Relaxed surfaces of N3Zr2Y2 (R-3m)

Miller indices refer to the conventional cell with roughly a = 3.3 Å, c = 32.8 Å. A slab's termination, or an adsorbate's site, needn't be the most stable one. Unless it was free, the lattice is the bulk crystal's, which may come from another functional.

A (0001) slab (3 N, 2 Y and 2 Zr atoms), relaxed in r2SCAN:
7
Lattice="3.3362 0 0 -1.6681 2.8893 0 0 0 23.2833" pbc="T T F"
Y 0 0 7.638
N 1.668 0.963 9.099
Zr 0 1.926 10.31
N 0 0 11.642
Zr 1.668 0.963 12.973
N 0 1.926 14.184
Y 0 0 15.645

A (01-15) slab (12 N, 8 Y and 8 Zr atoms), relaxed in r2SCAN:
28
Lattice="3.3362 0 0 1.6681 12.1851 0 0 0 25.4155" pbc="T T F"
Y 3.336 3.26 7.342
N 1.668 1.795 7.906
Zr 3.336 0.353 8.596
N 3.336 10.998 8.847
Zr 1.668 9.544 9.334
N 3.336 7.965 9.482
Y 1.668 6.341 9.574
Y 1.668 2.627 10.218
N 3.336 0.892 10.66
Zr 3.336 11.566 11.146
N 1.668 9.91 11.394
Zr 3.336 8.25 11.792
N 1.668 6.729 11.956
Y 3.336 5.067 12.431
Y 3.336 1.409 12.984
N 3.336 11.933 13.459
Zr 1.668 10.411 13.623
N 3.336 8.751 14.022
Zr 1.668 7.096 14.27
N 3.336 5.584 14.755
Y 1.668 3.849 15.198
Y 1.668 0.136 15.842
N 1.668 10.696 15.933
Zr 3.336 9.117 16.081
N 1.668 7.663 16.568
Zr 3.336 6.123 16.82
N 1.668 4.681 17.509
Y 3.336 3.216 18.073

A (0 1 -1 11) slab (15 N, 10 Y and 10 Zr atoms), relaxed in r2SCAN:
35
Lattice="3.3362 0 0 1.6681 15.4117 0 0 0 24.9845" pbc="T T F"
Y 1.668 6.395 7.546
N 3.336 7.936 8.023
Zr 1.668 9.434 8.444
N 3.336 10.957 8.498
Y 3.336 0.27 8.604
N 3.336 14.101 8.64
Zr 1.668 12.491 8.777
Y 3.336 4.15 9.544
N 1.668 5.839 9.921
Zr 3.336 7.336 10.245
N 1.668 9.03 10.526
Zr 3.336 10.671 10.849
N 1.668 12.224 10.923
Y 3.336 13.957 11.084
Y 1.668 2.054 11.668
N 3.336 3.792 11.91
Zr 1.668 5.342 12.172
N 3.336 6.991 12.492
Zr 1.668 8.64 12.812
N 3.336 10.189 13.075
Y 1.668 11.928 13.317
Y 3.336 0.024 13.901
N 1.668 1.758 14.061
Zr 3.336 3.311 14.135
N 1.668 4.951 14.458
Zr 3.336 6.645 14.739
N 1.668 8.143 15.064
Y 3.336 9.831 15.441
Zr 1.668 1.491 16.207
N 1.668 15.292 16.344
Y 3.336 13.711 16.381
N 3.336 3.024 16.486
Zr 1.668 4.547 16.541
N 3.336 6.045 16.961
Y 1.668 7.586 17.438

A (01-18) slab (15 N, 10 Y and 10 Zr atoms), relaxed in r2SCAN:
35
Lattice="3.3362 0 0 0 13.5887 0 0 0 25.0951" pbc="T T F"
Y 1.668 8.466 7.383
N 0 6.88 7.599
Y 1.668 12.606 7.791
N 0 0.633 7.943
N 0 3.724 7.907
Zr 1.668 5.304 7.951
Zr 1.668 2.201 8.112
Y 0 7.126 10.03
N 1.668 5.379 10.096
Y 0 10.785 10.132
N 1.668 2.151 10.237
N 1.668 12.507 10.214
Zr 0 0.448 10.26
Zr 0 3.813 10.266
N 0 0.483 12.548
Y 1.668 5.422 12.461
N 0 10.859 12.542
Zr 1.668 12.406 12.524
Zr 1.668 2.149 12.572
N 0 3.696 12.553
Y 1.668 9.133 12.634
Zr 0 0.518 14.836
Zr 0 10.742 14.829
N 1.668 2.048 14.881
N 1.668 12.404 14.858
Y 0 3.77 14.963
N 1.668 9.176 14.999
Y 0 7.429 15.066
Zr 1.668 12.354 16.983
Zr 1.668 9.251 17.144
N 0 0.333 17.152
N 0 10.831 17.188
Y 1.668 1.949 17.304
N 0 7.675 17.496
Y 1.668 6.089 17.712

A (01-12) slab (12 N, 8 Y and 8 Zr atoms), relaxed in r2SCAN:
28
Lattice="3.3362 0 0 0 11.3578 0 0 0 28.1831" pbc="T T F"
Y 0 2.968 7.162
N 1.668 1.798 8.15
Zr 0 0.67 9.262
N 1.668 10.635 9.942
Y 1.668 3.325 10.153
Zr 0 9.394 10.804
N 0 1.813 11.065
N 1.668 7.937 11.389
Y 0 6.421 11.927
Zr 1.668 0.495 11.975
N 0 10.324 12.671
Y 0 2.983 13.156
Zr 1.668 8.838 13.527
N 1.668 1.502 14.076
N 0 7.406 14.108
Zr 0 0.07 14.656
Y 1.668 5.925 15.027
N 1.668 9.941 15.512
Zr 0 8.413 16.208
Y 1.668 2.487 16.256
N 0 0.971 16.794
N 1.668 7.095 17.118
Zr 1.668 10.871 17.379
Y 0 5.583 18.03
N 0 9.631 18.241
Zr 1.668 8.238 18.921
N 0 7.11 20.033
Y 1.668 5.94 21.021

A (10-14) slab (12 N, 8 Y and 8 Zr atoms), relaxed in r2SCAN:
28
Lattice="3.3362 0 0 0 11.8376 0 0 0 26.2709" pbc="T T F"
Y 0 11.78 7.699
Zr 0 8.435 7.935
N 1.668 7.393 8.929
N 1.668 0.662 9.111
N 0 9.97 9.246
Y 1.668 2.655 10.202
Y 0 6.189 10.151
Zr 1.668 9.002 10.536
Zr 0 11.701 10.605
N 0 1.84 11.713
N 0 8.049 11.793
N 1.668 10.87 11.887
Zr 1.668 0.998 13.116
Y 0 3.812 13.097
Y 1.668 7.086 13.174
Zr 0 9.899 13.155
N 0 0.027 14.384
N 1.668 2.849 14.478
N 1.668 9.057 14.558
Zr 0 1.896 15.735
Zr 1.668 11.034 15.666
Y 1.668 4.708 16.119
Y 0 8.242 16.069
N 1.668 0.927 17.025
N 0 10.236 17.16
N 0 3.504 17.342
Zr 1.668 2.462 18.336
Y 1.668 10.955 18.572

A (10-11) slab (12 N, 8 Y and 8 Zr atoms), relaxed in r2SCAN with the first 16 atoms held:
28
Lattice="3.3362 0 0 -1.6681 11.2346 0 0 0 30.3775" pbc="T T F"
Zr 1.668 10.237 11.945
Zr 1.668 1.741 12.676
N 0 9.101 13.009
Y 0 4.472 13.407
N 0 0.495 13.749
Y 1.668 7.753 14.092
N 1.668 3.124 14.49
Zr 0 10.484 14.823
Zr 0 1.989 15.554
N 1.668 9.349 15.888
Y 1.668 4.72 16.286
N 1.668 0.743 16.628
Y 0 8.001 16.97
N 0 3.372 17.369
Zr 1.668 10.732 17.702
Zr 1.668 2.236 18.433
Y 0 3.273 7.54
N 1.668 2.29 8.724
Zr 0 1.389 10.003
Y 1.668 4.171 10.365
N 1.668 0.1 10.913
N 0 2.874 11.576
N 0 9.599 18.801
N 0 1.138 19.464
Y 1.668 8.303 20.013
Zr 0 11.084 20.374
N 1.668 10.183 21.654
Y 0 9.2 22.837

A (1 0 -1 10) slab (15 N, 10 Y and 10 Zr atoms, net moment 0.4 μB), relaxed in r2SCAN with the first 14 atoms held:
35
Lattice="3.3362 0 0 0 14.7663 0 0 0 27.0773" pbc="T T F"
N 0 4.45 11.507
Zr 1.668 14.384 11.853
Y 0 6.795 12.03
N 1.668 1.884 12.444
Y 0 11.74 12.857
Zr 1.668 4.151 13.034
N 0 14.085 13.38
N 1.668 6.334 13.697
Zr 0 1.502 14.043
Y 1.668 8.679 14.22
N 0 3.769 14.634
Y 1.668 13.625 15.047
Zr 0 6.036 15.224
N 1.668 1.204 15.57
Y 0 2.913 7.645
N 1.668 13.14 8.477
Zr 1.668 0.325 8.839
N 1.668 2.668 9.345
N 0 10.407 9.368
Zr 0 12.4 9.512
Y 1.668 4.975 9.765
Y 1.668 9.47 10.216
N 0 0.08 10.339
Zr 0 2.332 10.86
N 1.668 12.247 11.353
N 0 8.229 15.837
Zr 1.668 3.384 16.229
N 1.668 5.589 16.747
Y 0 10.823 16.969
Y 0 0.737 17.305
Zr 1.668 7.951 17.333
N 0 3.041 17.725
N 1.668 9.864 17.869
Zr 0 5.241 18.23
Y 1.668 2.804 19.449

A (11-29) slab (21 N, 14 Y and 14 Zr atoms), relaxed in r2SCAN:
49
Lattice="5.7785 0 0 -0.9631 12.261 0 0 0 25.5254" pbc="T T F"
Y 1.841 4.048 7.968
Zr 0.788 7.092 7.973
N 3.593 11.184 8.011
Y 1.818 12.246 7.957
N 4.829 8.091 8.46
N 0.017 5.265 8.709
Zr 3.068 9.362 8.816
Zr 3.879 6.34 9.322
Y 4.778 3.261 9.433
N 1.023 10.613 9.382
Y 4.845 11.837 9.671
N 1.912 7.533 9.8
N 2.849 4.452 10.128
Zr 0.061 8.776 10.343
Zr 0.963 5.604 10.756
N 3.888 9.894 10.801
Y 1.891 2.499 11.005
N 4.809 6.824 11.287
Y 1.97 11.189 11.379
N -0.028 3.769 11.636
Zr 2.866 8.046 11.822
Zr 3.852 4.901 12.174
N 0.989 9.232 12.38
Y 4.81 1.805 12.603
N 1.926 6.133 12.763
Y 4.821 10.462 12.922
N 2.864 3.035 13.146
Zr 0.001 7.365 13.351
Zr 0.986 4.22 13.703
N 3.88 8.498 13.889
Y 1.882 1.078 14.147
N 4.822 5.443 14.239
Y 1.961 9.768 14.52
N -0.036 2.373 14.724
Zr 2.89 6.663 14.769
Zr 3.791 3.491 15.182
N 1.003 7.815 15.397
N 1.94 4.734 15.725
Y 4.786 0.43 15.855
N 2.83 1.654 16.144
Y 4.853 9.006 16.092
Zr -0.026 5.927 16.203
Zr 0.784 2.904 16.709
N 3.835 7.001 16.816
N 4.802 4.176 17.065
N 0.259 1.083 17.514
Y 2.035 0.021 17.568
Zr 3.064 5.175 17.552
Y 2.011 8.218 17.557
